Relaxed surfaces of Fe5Ni3 (Cmmm)

Miller indices refer to the conventional cell with roughly a = 10.1 Å, b = 5.0 Å, c = 3.6 Å. A slab's termination, or an adsorbate's site, needn't be the most stable one. Unless it was free, the lattice is the bulk crystal's, which may come from another functional.

A (021) slab with O added as an adsorbate (25 Fe, 15 Ni and 1 O atoms, net moment 83.9 μB), relaxed in r2SCAN with the first 24 atoms held:
41
Lattice="6.703 0 0 0.9786 6.6312 0 0 0 22.3907" pbc="T T F"
Fe 1.314 0.491 5.835
Fe 3.301 2.079 5.819
Fe 5.142 3.669 5.819
Fe 2.734 4.598 5.796
Fe 7.004 5.403 5.835
Ni 5.665 1.203 5.872
Ni 0.875 2.914 5.92
Ni 4.671 6.191 5.92
Fe 1.005 6.6 7.83
Fe 4.302 0.855 7.876
Ni 1.954 1.695 7.885
Fe 6.207 2.5 7.876
Ni 3.814 3.347 7.878
Fe 1.433 4.133 7.936
Ni 5.719 4.946 7.885
Fe 3.383 5.817 7.936
Ni 2.86 0.561 9.945
Fe 0.491 1.383 9.917
Fe 4.784 2.223 9.945
Ni 6.709 3.884 9.945
Ni 1.922 5.538 9.945
Fe 6.242 6.347 9.917
Fe 2.375 3.062 9.973
Fe 4.306 4.729 9.973
Fe 1.393 0.315 12.005
Ni 5.748 1.106 12.017
Fe 3.333 1.944 11.967
Ni 0.909 2.791 12.004
Fe 5.272 3.617 11.967
Fe 7.167 5.299 12.005
Ni 4.788 6.139 12.004
Fe 2.837 4.478 12.068
Ni 1.964 1.642 13.939
Ni 3.879 3.272 13.947
Ni 5.77 4.928 13.939
Fe 4.358 0.824 14.011
Fe 6.23 2.44 14.011
Fe 1.457 4.013 14.158
Fe 3.499 5.775 14.158
Fe 0.986 6.623 14.259
O 2.023 5.422 15.269

A (021) slab with O added as an adsorbate (25 Fe, 15 Ni and 1 O atoms, net moment 83.9 μB), relaxed in r2SCAN with the first 24 atoms held:
41
Lattice="6.703 0 0 0.9786 6.6312 0 0 0 22.3907" pbc="T T F"
Fe 1.314 0.491 5.835
Fe 3.301 2.079 5.819
Fe 5.142 3.669 5.819
Fe 2.734 4.598 5.796
Fe 7.004 5.403 5.835
Ni 5.665 1.203 5.872
Ni 0.875 2.914 5.92
Ni 4.671 6.191 5.92
Fe 1.005 6.6 7.83
Fe 4.302 0.855 7.876
Ni 1.954 1.695 7.885
Fe 6.207 2.5 7.876
Ni 3.814 3.347 7.878
Fe 1.433 4.133 7.936
Ni 5.719 4.946 7.885
Fe 3.383 5.817 7.936
Ni 2.86 0.561 9.945
Fe 0.491 1.383 9.917
Fe 4.784 2.223 9.945
Ni 6.709 3.884 9.945
Ni 1.922 5.538 9.945
Fe 6.242 6.347 9.917
Fe 2.375 3.062 9.973
Fe 4.306 4.729 9.973
Fe 1.398 0.302 11.972
Fe 3.355 1.915 12
Ni 0.9 2.76 12.003
Fe 5.298 3.592 12
Fe 2.862 4.449 12.014
Fe 7.178 5.292 11.972
Ni 4.82 6.144 12.003
Ni 5.743 1.112 12.067
Ni 1.992 1.587 13.933
Ni 5.821 4.892 13.933
Ni 3.869 3.283 13.959
Fe 1.52 4.014 14.008
Fe 3.488 5.714 14.008
Fe 4.331 0.79 14.176
Fe 6.268 2.462 14.176
Fe 1.08 6.514 14.225
O 5.811 1.033 15.323

A (021) slab (25 Fe and 15 Ni atoms, net moment 83.9 μB), relaxed in r2SCAN with the first 24 atoms held:
40
Lattice="6.703 0 0 0.9786 6.6312 0 0 0 22.3907" pbc="T T F"
Fe 1.314 0.491 5.835
Fe 3.301 2.079 5.819
Fe 5.142 3.669 5.819
Fe 2.734 4.598 5.796
Fe 7.004 5.403 5.835
Ni 5.665 1.203 5.872
Ni 0.875 2.914 5.92
Ni 4.671 6.191 5.92
Fe 1.005 6.6 7.83
Fe 4.302 0.855 7.876
Ni 1.954 1.695 7.885
Fe 6.207 2.5 7.876
Ni 3.814 3.347 7.878
Fe 1.433 4.133 7.936
Ni 5.719 4.946 7.885
Fe 3.383 5.817 7.936
Ni 2.86 0.561 9.945
Fe 0.491 1.383 9.917
Fe 4.784 2.223 9.945
Ni 6.709 3.884 9.945
Ni 1.922 5.538 9.945
Fe 6.242 6.347 9.917
Fe 2.375 3.062 9.973
Fe 4.306 4.729 9.973
Fe 1.428 0.311 11.96
Ni 5.755 1.099 12.016
Fe 3.359 1.939 12.016
Ni 0.917 2.751 12.006
Fe 5.273 3.591 12.016
Fe 7.166 5.263 11.96
Ni 4.826 6.126 12.006
Fe 2.841 4.473 12.057
Ni 1.98 1.542 13.972
Ni 3.895 3.253 14.015
Ni 5.866 4.897 13.972
Fe 4.417 0.784 14.072
Fe 6.261 2.376 14.072
Fe 1.541 3.967 14.056
Fe 3.532 5.686 14.056
Fe 1.098 6.493 14.112
